Relaxed structures from a DFT study of these cases:
- an O vacancy with added H near the interface of amorphous Al2O3 on amorphous InGaZn4O7
- an O vacancy near the interface of amorphous Al2O3 on amorphous InGaZn4O7

They can include metastable forms and reference structures, such as a clean host or a free molecule. Learned potentials proposed many of the starting structures, and made any amorphous part.

A periodic cell (Al52Ga11HIn11O154Zn44, charge +3), relaxed in r2SCAN:
273
Lattice="11 0 0 0 11 0 0 0 25.5228" pbc="T T T"
Al 3.654 1.344 0.02
Zn 3.575 4.34 0.068
Zn 0.581 1.322 0.171
O 5.521 3.859 0.187
O 8.603 7.753 0.211
Al 10.711 4.567 0.347
Zn 2.36 6.894 0.281
Zn 5.124 8.635 0.391
Ga 6.679 0.49 0.52
Zn 10.564 7.888 0.472
O 7.037 9.721 0.6
In 7.599 5.826 0.684
O 3.234 8.806 0.78
Zn 8.644 2.309 1.402
O 3.004 5.573 1.444
O 6.029 7.193 1.452
O 3.961 1.864 1.69
O 10.444 1.54 1.81
O 6.899 1.345 2.135
O 7.775 3.972 2.051
O 10.857 4.444 2.147
In 7.747 8.445 2.145
O 0.85 7.592 2.159
In 5.733 3.168 2.26
Zn 4.48 6.493 2.373
Zn 1.351 5.696 2.551
O 8.693 6.594 2.626
Zn 2.37 8.851 2.571
Zn 10.659 10.871 2.733
Ga 3.052 0.921 2.994
O 9.53 9.34 3.003
O 1.658 10.644 2.997
Zn 0.336 2.741 3.159
O 4.873 4.835 3.301
Zn 10.451 7.637 3.54
In 8.959 4.769 3.623
O 3.784 7.882 3.608
O 6.941 9.573 3.689
Zn 6.313 0.584 3.843
O 2.154 2.354 3.826
O 4.367 10.951 3.839
O 5.487 2.461 4.38
O 1.948 5.418 4.436
Zn 5.24 8.93 4.423
In 3.438 3.797 4.6
Ga 8.653 9.987 4.643
O 10.196 3.315 4.713
O 10.295 0.15 4.795
Zn 5.739 5.696 4.809
O 0.931 8.408 4.949
Zn 2.589 7.257 5.03
Zn 1.102 10.362 4.973
O 9.966 6.279 5.057
O 7.558 4.947 5.247
O 7.667 0.411 5.391
O 6.361 7.343 5.517
Zn 4.253 0.537 5.674
In 0.39 4.764 5.731
Zn 9.422 1.537 5.91
Ga 8.134 6.79 5.854
O 8.912 8.61 5.857
O 4.625 4.609 6.062
In 6.454 3.183 6.161
O 5.025 9.711 6.231
O 2.386 0.054 6.26
In 10.758 7.915 6.591
O 1.784 3.456 6.662
O 3.273 7.672 6.781
Zn 6.622 10.771 6.916
O 5.347 1.416 7.028
Zn 1.483 1.525 7.03
O 8.21 2.42 7.178
Zn 5.496 8.05 7.199
Zn 3.22 9.543 7.312
O 0.588 6.107 7.421
O 10.684 1.342 7.663
O 8.595 6.73 7.683
Zn 4.642 5.02 7.93
Zn 2.468 6.668 8.146
O 6.22 3.981 8.186
O 0.441 9.014 8.225
O 6.755 9.514 8.4
Ga 1.921 3.74 8.499
O 5.494 6.678 8.531
Zn 4.217 1.234 8.592
Zn 9.686 2.783 8.567
Zn 10.112 5.632 8.748
Zn 7.014 2.341 8.805
Zn 7.227 5.584 8.81
Zn 10.946 10.832 8.812
O 2.47 2.02 8.923
O 3.852 10.326 8.969
O 3.082 5.013 9.115
In 8.355 8.382 9.12
O 0.317 3.977 9.341
O 8.716 4.414 9.345
O 2.391 7.63 9.794
Ga 0.623 8.032 9.834
O 9.401 10.085 9.833
O 5.673 1.444 9.916
O 10.07 7.158 9.991
Zn 5.667 10.182 9.993
O 8.572 2.039 10.183
O 7.421 7.025 10.449
Zn 5.465 7.216 10.378
O 1.077 10.84 10.462
In 2.867 9.551 10.7
Ga 8.431 0.329 10.826
In 2.101 1.647 11.011
Ga 8.385 3.742 11.092
Zn 3.496 5.072 11.107
Zn 0.266 4.413 11.225
O 4.75 8.796 11.201
Ga 5.37 2.484 11.385
O 3.651 3.169 11.444
O 6.581 3.89 11.426
O 6.951 10.512 11.402
O 0.925 8.462 11.715
Zn 10.632 9.904 11.703
O 3.458 0.274 11.828
Zn 8.874 6.939 11.77
O 9.56 5.016 11.853
O 4.843 6.112 11.987
O 0.59 2.656 12.067
O 9.539 0.341 12.316
O 1.639 5.601 12.256
O 9.183 8.675 12.652
Zn 6.4 5.313 12.793
Al 1.436 7.307 12.946
Zn 4.733 7.867 12.949
Ga 10.128 1.893 13.003
Zn 7.5 9.642 12.998
O 8.565 2.9 13.086
H 1.48 5.062 13.063
O 5.622 1.68 13.184
Al 4.073 0.632 13.398
O 2.915 7.931 13.589
O 7.94 6.193 13.669
Zn 9.454 4.975 13.856
O 3.086 1.945 14.008
O 6.225 8.41 14.088
Ga 7.155 2.414 14.179
Zn 1.383 2.709 14.218
Zn 4.46 3.166 14.273
O 0.308 7.141 14.278
Zn 10.167 8.754 14.287
O 6.165 4.079 14.4
O 0.063 4.181 14.423
O 10.968 1.428 14.508
O 4.14 10.211 14.45
O 1.116 9.837 14.647
O 7.145 10.723 14.634
Al 7.421 7.355 14.947
Al 2.721 9.125 14.875
Al 5.704 9.876 15.321
Al 0.311 0.113 15.55
O 8.832 8.105 15.721
O 7.896 1.925 15.82
O 9.705 10.433 15.919
Al 8.1 0.191 16.019
O 4.181 5.59 16.012
Al 0.393 6.777 16.012
Al 5.896 4.837 16.103
O 1.737 3.084 16.242
Al 0.175 4.222 16.212
O 6.6 6.479 16.184
O 4.622 3.206 16.27
O 1.563 5.525 16.331
O 10.019 5.737 16.435
O 2.983 8.392 16.441
Al 3.029 4.287 16.516
O 5.386 0.234 16.625
O 6.225 8.931 16.72
O 7.464 4.279 16.92
O 0.302 8.253 17.018
Al 9.673 8.99 17.015
O 0.905 0.502 17.076
O 10.065 3.27 17.192
Al 4.941 1.788 17.299
Al 8.117 2.701 17.472
Al 3.545 6.444 17.526
Al 1.669 1.917 17.602
Al 8.694 5.398 17.56
O 7.783 10.905 17.743
Al 6.425 7.492 17.8
Al 1.899 8.699 17.823
O 3.343 1.514 18.021
Al 6.118 10.244 18.035
O 3.237 4.7 18.183
O 6.318 2.422 18.256
O 5.064 6.556 18.457
O 7.845 6.655 18.487
O 2.434 7.238 18.614
O 9.55 9.447 18.702
O 9.012 1.889 18.851
O 2.279 10.047 18.853
O 1.188 2.937 18.952
Al 10.325 3.159 19.065
O 9.184 4.599 19.126
O 6.02 8.819 19.122
Al 9.026 0.158 19.226
Al 3.406 0.32 19.328
O 5.182 0.195 19.359
Al 2.582 4.149 19.721
Al 5.849 3.12 19.789
O 6.508 4.737 20.069
O 1.139 5.325 20.061
Al 5.214 5.934 20.121
O 0.764 8.423 20.145
Al 10.038 8.517 20.098
O 4.052 3.064 20.203
Al 8.192 5.662 20.167
O 10.735 0.271 20.286
Al 2.026 6.981 20.342
O 9.343 7.016 20.476
Al 1.224 10.149 20.462
Al 5.083 8.636 20.612
O 7.855 10.875 20.559
O 3.601 5.571 20.684
O 2.507 0.397 20.836
Al 6.203 0.352 20.928
O 10.545 3.067 20.918
O 3.346 8.329 20.982
O 6.059 2.09 21.207
O 5.891 7.151 21.222
Al 0.526 4.436 21.431
Al 10.785 1.474 21.666
O 9.56 9.195 21.67
O 5.349 9.988 21.672
Al 4.424 2.592 21.916
O 2.154 3.825 21.991
O 8.387 5.562 22.037
O 1.843 6.654 22.149
Al 9.048 7.306 22.214
Al 8.483 10.515 22.246
O 0.999 10.051 22.398
O 9.29 1.164 22.548
Al 3.303 5.342 22.538
Al 2.397 0.314 22.619
O 4.038 1.122 22.797
Al 2.992 8.076 22.757
O 1.118 1.629 22.92
O 4.741 4.084 22.851
O 6.891 0.32 22.985
O 10.78 4.838 22.99
O 7.662 7.934 23.044
Al 6.002 7.219 23.123
O 4.23 6.834 23.188
O 10.451 7.499 23.306
O 7.567 3.391 23.425
Al 8.953 4.602 23.366
Al 10.656 9.31 23.416
Al 5.113 10.541 23.409
O 3.3 9.835 23.507
Al 7.933 1.675 23.559
Al 1.664 3.266 23.747
Al 0.823 6.362 23.672
O 9.008 9.96 23.92
Al 6.062 4.221 24.042
O 2.299 5.084 24.095
O 5.787 8.868 24.114
O 1.949 7.868 24.231
O 6.558 5.881 24.251
Al 7.752 8.89 24.58
O 3.047 2.721 24.721
Al 2.149 9.558 25.025
O 5.087 0.399 25.1
O 0.425 3.154 25.097
O 9.098 4.738 25.149
O 0.328 9.536 25.135
O 8.04 1.47 25.283
O 2.211 0.313 25.503
O 0.389 6.139 25.458

A periodic cell (Al52Ga11HIn11O154Zn44, charge +3), relaxed in r2SCAN:
273
Lattice="11 0 0 0 11 0 0 0 25.5228" pbc="T T T"
Al 3.63 1.37 0.039
Zn 3.558 4.391 0.079
Zn 0.561 1.348 0.222
O 5.52 3.921 0.2
O 8.568 7.769 0.187
Al 10.685 4.592 0.369
Zn 2.25 6.977 0.392
Zn 5.098 8.66 0.392
Ga 6.649 0.509 0.525
Zn 10.518 7.92 0.472
O 6.999 9.735 0.595
In 7.567 5.832 0.687
O 3.214 8.855 0.798
Zn 8.624 2.321 1.431
O 6.02 7.211 1.44
O 2.992 5.607 1.457
O 3.944 1.903 1.7
O 10.428 1.568 1.848
O 6.879 1.369 2.137
O 7.768 3.992 2.081
O 0.883 7.607 2.108
In 7.747 8.461 2.14
O 10.855 4.479 2.165
In 5.718 3.2 2.282
Zn 4.475 6.52 2.382
Zn 1.363 5.702 2.6
O 8.714 6.614 2.596
Zn 2.382 8.889 2.63
Zn 10.678 10.899 2.782
Ga 3.06 0.962 3.031
O 9.542 9.352 3.003
O 1.669 10.686 3.02
Zn 0.348 2.78 3.181
O 4.893 4.885 3.334
Zn 10.489 7.661 3.523
In 8.963 4.814 3.644
O 3.803 7.898 3.636
O 6.962 9.567 3.702
Zn 6.33 0.602 3.848
O 4.404 10.975 3.805
O 2.167 2.408 3.853
O 5.475 2.499 4.396
Zn 5.255 8.956 4.446
O 1.965 5.447 4.467
In 3.464 3.842 4.647
O 10.217 3.363 4.733
Ga 8.669 9.988 4.658
O 10.307 0.151 4.814
Zn 5.766 5.763 4.835
O 0.975 8.389 4.852
Zn 1.111 10.345 5.034
O 9.975 6.327 5.072
Zn 2.644 7.269 5.095
O 7.584 5.002 5.282
O 7.678 0.424 5.378
O 6.389 7.381 5.604
Zn 4.292 0.55 5.661
In 0.394 4.823 5.765
Zn 9.432 1.572 5.895
Ga 8.165 6.835 5.93
O 8.941 8.65 5.922
O 4.671 4.658 6.102
O 2.433 0.206 6.181
In 6.459 3.245 6.173
O 4.974 9.736 6.224
In 10.829 7.964 6.585
O 1.837 3.561 6.692
Zn 1.486 1.658 6.876
O 3.305 7.632 6.87
Zn 6.606 10.76 6.874
O 5.405 1.443 7.024
O 8.229 2.48 7.146
Zn 5.361 8.093 7.235
Zn 2.92 9.562 7.344
O 0.591 6.144 7.462
O 10.732 1.448 7.594
O 0.925 9.286 7.688
O 8.708 6.775 7.769
Zn 4.694 5.129 7.969
O 6.249 4.008 8.242
Zn 2.328 6.812 8.284
O 6.704 9.58 8.399
Zn 4.232 1.152 8.52
Zn 9.733 2.838 8.534
Ga 1.992 3.796 8.537
Zn 0.103 10.783 8.533
O 5.617 6.741 8.594
Zn 7.022 2.3 8.737
Zn 7.316 5.561 8.85
Zn 10.277 5.704 8.939
O 2.623 2.112 8.966
In 8.264 8.421 9.049
O 3.868 10.271 8.953
O 3.145 5.068 9.155
O 8.842 4.436 9.381
O 0.433 3.957 9.472
O 9.491 10.039 9.558
O 5.691 1.386 9.884
O 2.529 7.535 10.024
Zn 5.654 10.194 10.027
O 8.596 1.985 10.089
O 1.147 10.879 10.216
O 10.525 7.059 10.323
Zn 5.545 7.283 10.437
O 7.55 7.035 10.461
Ga 8.55 0.256 10.686
In 2.837 9.552 10.667
In 2.107 1.609 10.926
Ga 8.497 3.639 11.091
Zn 3.509 5.173 11.129
Ga 1.147 7.167 11.141
Zn 10.743 9.737 11.146
Ga 5.471 2.455 11.311
O 4.752 8.822 11.32
O 7.121 10.363 11.292
O 6.694 3.841 11.416
Zn 0.422 4.34 11.403
O 3.824 3.268 11.718
Zn 9.036 6.895 11.725
O 3.413 0.289 11.854
O 9.63 4.887 11.923
O 4.957 6.103 12.024
O 1.209 8.772 12.045
O 9.779 0.195 12.069
O 0.732 2.557 12.162
O 1.702 5.676 12.2
O 9.3 8.63 12.581
Zn 6.565 5.317 12.728
Ga 10.22 1.69 12.924
Zn 7.63 9.525 12.937
O 8.632 2.644 12.987
Zn 4.64 7.8 12.993
O 5.675 1.541 13.072
Al 4.1 0.515 13.422
Zn 10.91 8.854 13.592
Zn 4.442 3.231 13.673
O 8.02 6.133 13.734
Zn 9.697 5.163 13.86
Ga 7.17 2.277 14.038
Al 1.504 6.077 14.059
O 2.933 7.305 14.067
O 6.295 8.293 14.102
O 3.279 1.835 14.23
Zn 1.528 2.614 14.174
O 10.979 6.988 14.175
O 6.185 3.962 14.277
O 0.488 4.406 14.313
O 4.149 9.952 14.367
O 0.046 1.389 14.492
O 7.156 10.646 14.555
O 1.219 9.733 14.789
Al 7.513 7.285 15
Al 2.762 8.865 14.96
H 3.781 6.182 15.141
Al 5.76 9.733 15.241
Al 0.33 0.073 15.579
O 7.839 1.883 15.753
Al 8.078 0.165 15.937
O 4.047 5.578 15.882
O 8.986 7.862 15.919
O 9.674 10.455 15.924
Al 6.168 4.59 15.99
O 1.412 6.008 16.016
Al 10.778 6.998 15.959
O 1.968 3.272 16.107
O 6.59 6.311 16.147
Al 0.463 4.419 16.171
O 4.942 3.237 16.381
O 9.938 5.497 16.382
O 5.333 0.122 16.552
Al 3.415 4.028 16.611
O 3.076 8.308 16.607
O 6.41 8.87 16.677
O 7.579 4.068 16.958
Al 9.635 9.083 17.032
O 0.918 0.609 17.051
O 0.235 8.334 17.07
Al 4.913 1.666 17.296
O 10.847 3.246 17.306
Al 1.438 2.165 17.536
Al 7.832 2.382 17.532
Al 3.346 6.514 17.489
Al 8.656 5.304 17.586
O 7.695 0.093 17.701
Al 6.368 7.416 17.777
O 3.266 1.638 17.892
Al 1.82 8.692 17.881
Al 6.084 10.212 17.987
O 3.077 4.77 18.103
O 6.242 2.314 18.355
O 4.948 6.523 18.371
O 7.761 6.553 18.468
O 9.109 1.951 18.702
O 2.296 7.221 18.671
O 9.424 9.526 18.705
O 2.189 10.091 18.832
Al 10.436 3.212 19.089
O 9.247 4.604 19.111
O 5.917 8.797 19.056
Al 3.254 0.447 19.236
O 1.34 2.857 19.189
O 5.059 0.198 19.26
Al 9.046 0.246 19.255
Al 2.551 4.164 19.732
Al 5.795 3.142 19.833
O 6.474 4.75 20.044
O 1.08 5.319 20.096
Al 5.164 5.958 20.075
O 0.681 8.466 20.144
Al 9.954 8.578 20.086
O 4.026 3.103 20.177
Al 8.192 5.644 20.157
O 10.679 0.313 20.282
Al 1.937 6.994 20.383
O 9.244 7.077 20.43
Al 1.179 10.182 20.463
O 7.796 10.978 20.519
Al 4.996 8.663 20.586
O 3.56 5.579 20.662
O 2.462 0.429 20.819
Al 6.109 0.379 20.837
O 10.495 3.076 20.945
O 3.27 8.355 20.985
O 5.978 2.09 21.22
O 5.83 7.181 21.174
Al 0.519 4.408 21.473
O 9.48 9.243 21.648
O 5.314 10.02 21.629
Al 10.754 1.488 21.698
Al 4.329 2.626 21.923
O 2.169 3.82 22.015
O 8.408 5.561 22.01
O 1.813 6.663 22.166
Al 9.013 7.329 22.192
Al 8.409 10.552 22.242
O 0.934 10.104 22.38
O 9.243 1.181 22.55
Al 3.281 5.359 22.548
Al 2.357 0.338 22.612
O 3.988 1.141 22.792
O 4.72 4.109 22.841
Al 2.962 8.092 22.776
O 1.087 1.661 22.937
O 6.852 0.331 23.007
O 10.77 4.833 23.017
O 7.623 7.95 23.015
Al 5.969 7.239 23.101
O 4.206 6.851 23.165
O 10.432 7.526 23.261
O 7.539 3.408 23.417
Al 8.934 4.613 23.375
Al 10.611 9.341 23.414
Al 5.085 10.576 23.395
O 3.258 9.856 23.493
Al 7.895 1.691 23.577
Al 0.803 6.384 23.693
Al 1.65 3.292 23.788
O 8.963 9.976 23.909
Al 6.038 4.244 24.04
O 2.273 5.104 24.104
O 5.749 8.889 24.094
O 6.549 5.902 24.215
O 1.932 7.881 24.253
Al 7.707 8.905 24.567
O 3.053 2.756 24.731
Al 2.124 9.585 25.036
O 5.057 0.426 25.096
O 0.418 3.178 25.136
O 0.298 9.556 25.12
O 9.069 4.741 25.157
O 8.016 1.495 25.297
O 2.182 0.344 25.497
O 0.334 6.166 25.452

A periodic cell (Al52Ga11HIn11O154Zn44, charge +3), relaxed in r2SCAN:
273
Lattice="11 0 0 0 11 0 0 0 25.5228" pbc="T T T"
Al 3.619 1.362 0.033
Zn 3.542 4.384 0.067
Zn 0.555 1.344 0.221
O 5.505 3.916 0.2
O 8.559 7.766 0.181
Al 10.677 4.584 0.359
Zn 2.24 6.97 0.382
Zn 5.091 8.653 0.374
Ga 6.64 0.505 0.52
Zn 10.511 7.91 0.452
O 6.993 9.732 0.58
In 7.561 5.833 0.68
O 3.207 8.846 0.787
Zn 8.611 2.323 1.423
O 6.012 7.21 1.436
O 2.983 5.602 1.451
O 3.926 1.898 1.697
O 10.419 1.57 1.847
O 6.861 1.372 2.131
O 7.756 3.996 2.079
O 0.874 7.603 2.098
In 7.737 8.466 2.133
O 10.847 4.475 2.158
In 5.702 3.203 2.281
Zn 4.463 6.523 2.377
Zn 1.355 5.698 2.597
O 8.713 6.622 2.602
Zn 2.365 8.891 2.619
Zn 10.664 10.905 2.791
Ga 3.044 0.965 3.037
O 9.526 9.357 3.007
O 1.656 10.686 3.026
Zn 0.337 2.783 3.18
O 4.879 4.889 3.335
Zn 10.474 7.66 3.506
In 8.952 4.815 3.643
O 3.789 7.903 3.631
O 6.947 9.573 3.695
Zn 6.313 0.612 3.848
O 4.388 10.988 3.821
O 2.155 2.413 3.862
O 5.459 2.511 4.407
Zn 5.237 8.972 4.44
O 1.951 5.446 4.469
O 10.205 3.366 4.737
In 3.458 3.846 4.656
Ga 8.648 9.99 4.66
O 10.287 0.155 4.823
Zn 5.747 5.768 4.837
O 0.955 8.386 4.839
Zn 1.089 10.34 5.046
O 9.966 6.327 5.081
Zn 2.627 7.275 5.088
O 7.569 5.007 5.279
O 7.658 0.434 5.376
O 6.369 7.386 5.603
Zn 4.27 0.561 5.681
In 0.386 4.819 5.773
Zn 9.4 1.579 5.902
Ga 8.144 6.832 5.925
O 8.914 8.654 5.93
O 4.652 4.676 6.118
O 2.409 0.216 6.19
In 6.439 3.258 6.192
O 4.97 9.749 6.225
In 10.808 7.944 6.569
O 1.832 3.57 6.717
Zn 1.46 1.673 6.874
O 3.275 7.644 6.87
Zn 6.586 10.799 6.884
O 5.371 1.468 7.052
O 8.188 2.472 7.168
Zn 5.317 8.103 7.218
Zn 2.885 9.576 7.36
O 0.585 6.138 7.478
O 10.706 1.469 7.594
O 0.886 9.294 7.65
O 8.7 6.775 7.761
Zn 4.683 5.161 7.991
O 6.242 4.047 8.25
Zn 2.324 6.802 8.292
O 6.686 9.67 8.438
Zn 9.689 2.851 8.535
Zn 0.042 10.776 8.493
Zn 4.215 1.172 8.563
Ga 1.989 3.813 8.563
O 5.61 6.788 8.595
Zn 6.966 2.34 8.791
Zn 7.309 5.585 8.877
O 2.606 2.13 9.01
Zn 10.273 5.711 8.963
In 8.216 8.438 8.985
O 3.854 10.286 8.954
O 3.159 5.054 9.216
O 8.832 4.455 9.407
O 0.424 3.951 9.494
O 9.447 10.037 9.536
O 5.617 1.471 9.969
O 2.54 7.542 10.015
O 8.566 2.003 10.083
Zn 5.646 10.244 10.068
O 1.112 10.825 10.16
O 10.547 7.037 10.367
O 7.555 7.08 10.444
Zn 5.539 7.331 10.445
Ga 8.539 0.272 10.675
In 2.831 9.551 10.659
In 1.963 1.554 10.89
Ga 8.478 3.644 11.116
Zn 10.694 9.665 11.101
Zn 3.526 5.161 11.223
Ga 1.182 7.161 11.161
O 4.749 8.879 11.348
Ga 5.418 2.524 11.422
O 6.678 3.876 11.433
Zn 0.423 4.37 11.41
O 7.096 10.458 11.355
Zn 9.018 6.914 11.728
O 3.379 0.35 11.823
O 9.832 0.212 11.993
O 3.83 3.333 12.024
O 9.633 4.864 11.956
O 5 6.154 12.001
O 1.206 8.793 12.011
O 0.717 2.571 12.187
O 1.732 5.673 12.214
O 9.329 8.663 12.576
Zn 6.572 5.346 12.764
Ga 10.174 1.679 12.923
O 8.581 2.597 12.97
Zn 4.646 7.798 13.029
Zn 7.658 9.564 12.953
O 5.628 1.576 13.182
Al 4.185 0.425 13.333
Zn 10.955 8.859 13.578
O 8.074 6.209 13.694
Zn 4.465 3.219 13.942
Zn 9.768 5.272 13.867
O 2.899 7.43 13.956
Ga 7.182 2.337 14.126
Zn 1.424 2.708 14.135
Al 1.629 6.131 14.089
O 6.349 8.337 14.086
O 0.062 7.005 14.201
O 3.167 1.593 14.302
O 6.256 4.023 14.303
O 0.539 4.475 14.346
O 4.204 9.951 14.342
O 0.01 1.417 14.488
O 7.199 10.684 14.598
O 1.243 9.779 14.751
Al 2.783 8.896 14.934
Al 7.582 7.347 14.983
H 3.097 1.376 15.245
Al 5.805 9.733 15.253
Al 0.344 0.092 15.555
O 7.89 1.919 15.81
O 9.068 7.895 15.898
Al 8.105 0.198 15.995
Al 6.03 4.743 15.977
O 4.257 5.358 15.974
Al 10.845 7.029 15.978
O 9.711 10.503 15.983
O 2.041 3.251 16.054
O 1.534 6.036 16.056
O 6.7 6.389 16.145
O 4.93 2.949 16.185
Al 0.554 4.464 16.199
O 10.005 5.529 16.414
O 5.317 0.056 16.563
O 3.125 8.334 16.561
Al 3.53 3.899 16.666
O 6.471 8.869 16.678
O 7.489 4.16 16.935
O 1.068 0.64 16.954
Al 9.69 9.097 17.04
O 0.299 8.364 17.07
O 10.926 3.271 17.305
Al 4.974 1.58 17.362
Al 3.361 6.404 17.355
Al 1.466 2.191 17.541
Al 7.838 2.521 17.535
Al 8.62 5.371 17.533
O 7.69 0.055 17.735
Al 6.367 7.409 17.757
O 3.299 1.667 17.898
Al 1.911 8.668 17.862
Al 6.1 10.171 17.982
O 3.072 4.667 18.122
O 4.961 6.485 18.333
O 6.255 2.374 18.357
O 7.768 6.592 18.494
O 2.365 7.17 18.613
O 9.124 1.954 18.651
O 9.446 9.515 18.709
O 2.215 10.089 18.814
O 9.209 4.586 19.044
O 5.872 8.784 19.047
Al 10.441 3.222 19.074
O 5.08 0.243 19.215
Al 9.03 0.243 19.225
Al 3.255 0.457 19.235
O 1.336 2.797 19.222
Al 2.546 4.122 19.758
Al 5.795 3.154 19.855
O 6.472 4.756 20.05
Al 5.157 5.962 20.041
O 1.071 5.298 20.061
Al 8.197 5.639 20.133
O 0.71 8.448 20.11
Al 9.982 8.55 20.074
O 4.028 3.071 20.206
O 10.681 0.314 20.263
Al 1.965 6.964 20.333
O 9.303 7.034 20.43
Al 1.187 10.169 20.442
O 7.802 10.975 20.511
Al 4.982 8.652 20.582
O 3.56 5.564 20.651
O 2.472 0.409 20.814
Al 6.119 0.379 20.82
O 10.465 3.095 20.931
O 3.264 8.34 20.97
O 5.998 2.085 21.228
O 5.82 7.177 21.163
Al 0.498 4.427 21.459
O 9.482 9.224 21.628
O 5.298 10.032 21.599
Al 10.747 1.497 21.669
Al 4.352 2.603 21.938
O 2.145 3.827 21.992
O 8.391 5.552 21.998
O 1.802 6.647 22.138
Al 9.015 7.315 22.179
Al 8.418 10.543 22.225
O 0.935 10.085 22.364
O 9.243 1.177 22.536
Al 3.274 5.35 22.532
Al 2.349 0.326 22.603
O 3.985 1.126 22.796
O 4.711 4.096 22.846
Al 2.947 8.077 22.756
O 1.083 1.656 22.91
O 6.853 0.314 23
O 10.754 4.833 23.009
O 7.622 7.938 23.003
Al 5.963 7.227 23.084
O 4.197 6.841 23.152
O 10.427 7.517 23.258
O 7.53 3.398 23.418
Al 8.918 4.609 23.366
Al 10.612 9.329 23.401
Al 5.08 10.568 23.382
O 3.253 9.841 23.48
Al 7.893 1.679 23.568
Al 0.799 6.374 23.678
Al 1.638 3.283 23.769
O 8.965 9.965 23.892
Al 6.031 4.237 24.042
O 2.264 5.093 24.089
O 5.745 8.882 24.076
O 6.541 5.896 24.21
O 1.926 7.866 24.237
Al 7.703 8.9 24.55
O 3.038 2.746 24.722
Al 2.12 9.574 25.021
O 5.049 0.418 25.091
O 0.406 3.168 25.121
O 0.295 9.544 25.108
O 9.059 4.738 25.152
O 8.011 1.485 25.292
O 0.331 6.156 25.442
O 2.172 0.335 25.485
